Relaxed surfaces of Cs2BrN3 (I4/mmm)

Miller indices refer to the conventional cell with roughly a = 5.8 Å, c = 9.6 Å. A slab's termination, or an adsorbate's site, needn't be the most stable one. Unless it was free, the lattice is the bulk crystal's, which may come from another functional.

A (100) slab (5 Br, 10 Cs and 15 N atoms), relaxed in r2SCAN+rVV10:
30
Lattice="5.7656 0 0 0 9.925 0 0 0 27.9112" pbc="T T F"
N 0 0 8.13
N 0 1.178 8.128
N 0 8.747 8.128
Cs 2.883 2.591 8.164
Cs 2.883 7.334 8.164
Br 0 4.963 8.422
Br 2.883 0 10.972
Cs 0 2.441 11.064
N 2.883 3.787 11.059
N 2.883 4.963 11.06
N 2.883 6.138 11.059
Cs 0 7.484 11.064
N 0 0 13.956
N 0 1.176 13.956
Cs 2.883 2.498 13.956
Br 0 4.963 13.956
Cs 2.883 7.427 13.956
N 0 8.749 13.956
Cs 0 2.441 16.848
Cs 0 7.484 16.848
Br 2.883 0 16.939
N 2.883 3.787 16.852
N 2.883 4.963 16.851
N 2.883 6.138 16.852
Br 0 4.963 19.49
Cs 2.883 2.591 19.747
Cs 2.883 7.334 19.747
N 0 0 19.781
N 0 1.178 19.783
N 0 8.747 19.783

A (112) slab (5 Br, 10 Cs and 15 N atoms), relaxed in r2SCAN+rVV10:
30
Lattice="6.4224 0 0 0 8.1538 0 0 0 30.4734" pbc="T T F"
N 0.204 0 8.288
N 1.205 0 8.892
Cs 4.502 2.083 8.981
Cs 4.502 6.071 8.981
Br 1.194 4.077 9.107
N 2.217 0 9.506
N 4.191 4.077 11.363
Br 5.071 0 12.059
Cs 1.868 2.014 12.059
N 5.099 4.077 12.111
Cs 1.868 6.139 12.059
N 6.007 4.077 12.856
N 1.582 0 14.493
N 2.493 0 15.237
Cs 5.704 2.037 15.237
Br 2.493 4.077 15.237
Cs 5.704 6.116 15.237
N 3.404 0 15.98
N 5.402 4.077 17.617
Br 6.337 0 18.414
Cs 3.118 2.014 18.415
N 6.309 4.077 18.363
Cs 3.118 6.139 18.415
N 0.795 4.077 19.11
N 2.769 0 20.967
Br 3.791 4.077 21.366
Cs 0.483 2.083 21.493
Cs 0.483 6.071 21.493
N 3.781 0 21.581
N 4.782 0 22.186

A (301) slab (12 Br, 24 Cs and 36 N atoms), relaxed in r2SCAN+rVV10:
72
Lattice="11.5312 0 0 -2.8828 15.164 0 0 0 27.7009" pbc="T T F"
Br -0.003 4.981 8.438
Cs 2.681 7.282 8.597
Cs 8.852 7.297 8.614
N 5.761 8.321 8.747
N 0.009 8.723 8.97
N 5.772 9.471 9.021
N -0.008 9.888 9.143
N 5.783 10.615 9.294
N -0.025 11.052 9.311
Cs 2.908 12.284 9.599
Cs 8.615 12.358 9.595
Cs 0.011 1.982 10.327
Br 5.73 14.531 10.313
Br 0.027 14.595 10.344
Cs 5.758 1.772 10.502
N 2.956 3.219 10.866
N 8.578 3.202 10.857
N 2.985 4.383 10.991
N 8.55 4.365 10.989
N 8.519 5.539 11.122
N 3.017 5.558 11.118
Cs 0.001 6.748 11.548
Cs 5.77 6.998 11.632
Br 2.844 9.243 11.844
Br 8.689 9.251 11.857
Cs -0.004 11.629 12.45
Cs 5.768 11.562 12.416
N 2.904 12.914 12.653
N 8.625 12.932 12.656
N 8.634 14.099 12.815
N 2.894 14.068 12.879
N -0.005 0.098 12.976
N 5.766 0.058 13.103
Cs 2.865 1.399 13.41
Cs 8.663 1.388 13.403
Br 5.771 3.784 13.779
Br -0.005 3.767 13.921
Cs 2.901 6.153 14.291
Cs 8.634 6.164 14.297
N -0.001 7.494 14.598
N 5.771 7.454 14.725
N -0.011 8.648 14.822
N 5.78 8.617 14.886
N -0.021 9.802 15.048
N 5.789 9.784 15.045
Cs 2.887 11.087 15.251
Cs 8.646 11.154 15.285
Br 5.725 13.465 15.844
Br 0.039 13.473 15.857
Cs -0.004 0.554 16.069
Cs 5.765 0.804 16.153
N 2.748 1.994 16.583
N 8.778 2.013 16.578
N 2.781 3.169 16.71
N 8.746 3.186 16.712
N 2.81 4.333 16.835
N 8.719 4.35 16.844
Cs 0.008 5.78 17.199
Cs 5.754 5.57 17.374
Br 2.856 8.121 17.357
Br 8.684 8.184 17.388
Cs -0.025 10.432 18.102
Cs 5.799 10.358 18.106
N 2.908 11.664 18.39
N 8.631 12.101 18.407
N 2.891 12.828 18.558
N 8.642 13.245 18.68
N 2.874 13.993 18.731
N 8.653 14.394 18.954
Cs 3.084 0.27 19.104
Cs 8.445 0.255 19.086
Br 5.769 2.571 19.263

A (213) slab (12 Br, 24 Cs and 36 N atoms), relaxed in r2SCAN+rVV10:
72
Lattice="12.8448 0 0 2.588 12.6298 0 0 0 28.5824" pbc="T T F"
Br 6.35 11.881 8.397
N 9.176 2.904 8.526
Cs 6.802 0.905 8.597
Cs 0.854 1.031 8.644
N 2.824 3.351 8.574
N 10.194 2.883 9.104
N 3.827 3.187 9.153
N 11.222 2.855 9.69
N 4.84 3.02 9.74
Cs 7.228 5.065 9.734
Cs 13.487 5.111 9.779
Br 3.756 7.019 10.397
Br 10.263 7.083 10.368
N 2.767 11.318 10.524
Cs 7.024 9.149 10.551
N 9.349 11.28 10.685
Cs 13.611 8.99 10.861
N 3.7 11.093 11.205
N 10.333 11.074 11.285
Cs 4.392 0.43 11.758
Cs 10.915 0.505 11.882
N 4.629 10.871 11.89
N 11.326 10.869 11.891
Br 1.218 2.402 12.247
Br 7.674 2.357 12.242
N 6.811 6.534 12.462
N 13.2 6.451 12.614
Cs 4.487 4.336 12.702
Cs 10.871 4.337 12.718
N 7.699 6.319 13.201
N 14.13 6.28 13.315
Cs 4.515 8.309 13.776
Cs 10.887 8.316 13.791
N 8.588 6.102 13.94
N 2.215 6.111 14.012
Br 7.649 10.284 14.255
Br 14.111 10.261 14.327
N 4.113 1.804 14.57
N 10.584 1.814 14.642
Cs 4.4 12.236 14.806
Cs 10.874 12.23 14.791
N 5.042 1.635 15.268
N 11.473 1.597 15.382
Cs 1.841 3.58 15.88
Cs 8.301 3.579 15.864
N 5.972 1.465 15.969
N 12.362 1.382 16.12
Br 5.109 5.514 16.335
Br 11.498 5.559 16.34
Cs 8.258 7.411 16.701
N 4.286 9.675 16.692
N 10.434 9.677 16.692
Cs 1.935 7.485 16.825
N 11.427 9.472 17.297
N 5.216 9.453 17.377
Cs 8.149 11.555 17.721
N 12.411 9.265 17.898
Cs 14.736 11.396 18.032
N 6.149 9.227 18.058
Br 8.909 0.833 18.215
Br 2.571 0.897 18.185
Cs 5.686 2.804 18.804
Cs 11.945 2.851 18.849
N 1.488 4.896 18.842
N 7.95 5.061 18.892
N 2.501 4.728 19.429
N 8.978 5.032 19.478
Cs 5.473 6.884 19.939
N 3.504 4.565 20.008
Cs 12.371 7.011 19.985
N 9.996 5.012 20.057
Br 2.565 8.664 20.185

A (101) slab (6 Br, 12 Cs and 18 N atoms), relaxed in r2SCAN+rVV10:
36
Lattice="6.4224 0 0 -1.2465 10.3043 0 0 0 31.3363" pbc="T T F"
Br 2.561 8.27 8.479
Cs -0.58 9.732 9.184
Cs 3.404 4.975 9.405
N 2.82 1.833 9.932
N 5.576 6.901 10.386
N 3.777 1.416 10.476
N 0.098 6.342 10.795
N 4.738 1.005 11.023
N 1.046 5.775 11.211
Cs 3.18 8.155 11.949
Cs 0.738 2.78 12.066
Br 3.895 4.502 13.168
Br -0.03 9.671 13.213
Cs 4.447 0.99 14.357
Cs 0.633 6.137 14.38
N 0.301 3.059 15.141
N 2.913 8.23 15.116
N 1.246 2.6 15.668
N 3.834 7.752 15.668
N 2.192 2.141 16.195
N 4.756 7.274 16.22
Cs 4.468 4.21 16.979
Cs 0.613 9.367 16.957
Br 1.276 5.833 18.123
Br 5.021 0.697 18.168
Cs 1.754 2.42 19.27
Cs 4.489 7.349 19.387
N 0.201 9.729 20.125
N 4.178 4.195 20.314
N 1.148 9.162 20.542
N 5.138 3.783 20.86
N 2.092 8.603 20.951
N -0.327 3.367 21.404
Cs 5.511 0.225 21.931
Cs 1.827 5.772 22.152
Br 5.108 7.235 22.857

A (102) slab (6 Br, 12 Cs and 18 N atoms), relaxed in r2SCAN+rVV10 with the first 14 atoms held:
36
Lattice="5.7656 0 0 0 15.2143 0 0 0 27.5653" pbc="T T F"
N 2.883 12.664 11.853
N 0 1.338 11.951
N 0 2.105 12.842
Cs 0 5.908 12.842
Br 0 9.712 12.842
Cs 0 13.515 12.842
N 0 2.872 13.733
N 2.883 6.76 13.832
Cs 2.883 3.723 14.723
N 2.883 7.527 14.723
Cs 2.883 11.33 14.723
Br 2.883 15.134 14.723
N 2.883 8.294 15.614
N 0 12.182 15.712
N 0 5.706 8.302
N 0 6.635 9.007
Cs 0 2.849 9.167
Cs 0 10.737 9.178
Br 0 14.306 9.207
N 0 7.581 9.731
N 2.883 11.003 10.187
Cs 2.883 7.966 10.937
Cs 2.883 0.396 10.965
N 2.883 11.833 11.018
Br 2.883 4.099 11.075
Br 0 5.533 16.49
N 0 13.013 16.547
Cs 0 1.665 16.628
Cs 0 9.236 16.6
N 0 13.843 17.379
N 2.883 2.051 17.835
Cs 2.883 6.782 18.399
Br 2.883 10.54 18.358
Cs 2.883 14.109 18.388
N 2.883 2.997 18.558
N 2.883 3.925 19.263

A (001) slab (3 Br, 6 Cs and 9 N atoms), relaxed in r2SCAN+rVV10:
18
Lattice="5.7656 0 0 0 5.7656 0 0 0 31.2675" pbc="T T F"
Cs 0 2.883 8.757
N 2.883 2.883 9.363
N 2.883 2.883 10.538
Br 0 0 10.754
N 2.883 2.883 11.716
Cs 2.883 0 13.066
Cs 0 2.883 13.219
N 0 0 14.458
N 0 0 15.634
Br 2.883 2.883 15.634
N 0 0 16.81
Cs 0 2.883 18.049
Cs 2.883 0 18.201
N 2.883 2.883 19.551
Br 0 0 20.514
N 2.883 2.883 20.729
N 2.883 2.883 21.905
Cs 0 2.883 22.511

A (111) slab (6 Br, 12 Cs and 18 N atoms), relaxed in r2SCAN+rVV10 with the first 14 atoms held:
36
Lattice="8.1538 0 0 -4.0769 10.7297 0 0 0 27.6934" pbc="T T F"
Cs -2.038 6.111 11.961
Cs 2.038 6.111 11.961
N 0 1.954 12.457
N 0 3.041 12.904
Br 4.077 3.041 12.904
N 0 4.129 13.351
Cs -2.038 10.701 13.847
Cs 2.038 10.701 13.847
N 4.077 6.544 14.343
Br 0 7.632 14.789
N 4.077 7.632 14.789
N 4.077 8.719 15.236
Cs 2.038 4.562 15.732
Cs 6.115 4.562 15.732
Cs -2.04 7.167 8.32
N 4.155 3.237 8.564
N 4.142 4.285 9.095
Br -0.112 4.419 9.425
N 4.129 5.337 9.628
Cs 6.173 1.504 10.104
Cs 2.059 1.703 10.161
N -0.097 8.126 10.483
N -0.046 9.203 10.944
Br 4.291 9.243 10.888
N 0.008 10.288 11.406
N 4.068 0.385 16.288
N 4.123 1.47 16.75
Br -0.215 1.429 16.805
N 4.174 2.547 17.211
Cs 2.018 8.97 17.532
Cs -2.096 9.169 17.59
N -0.052 5.336 18.065
Br 4.189 6.254 18.269
N -0.065 6.388 18.599
N -0.078 7.436 19.129
Cs 6.116 3.506 19.373
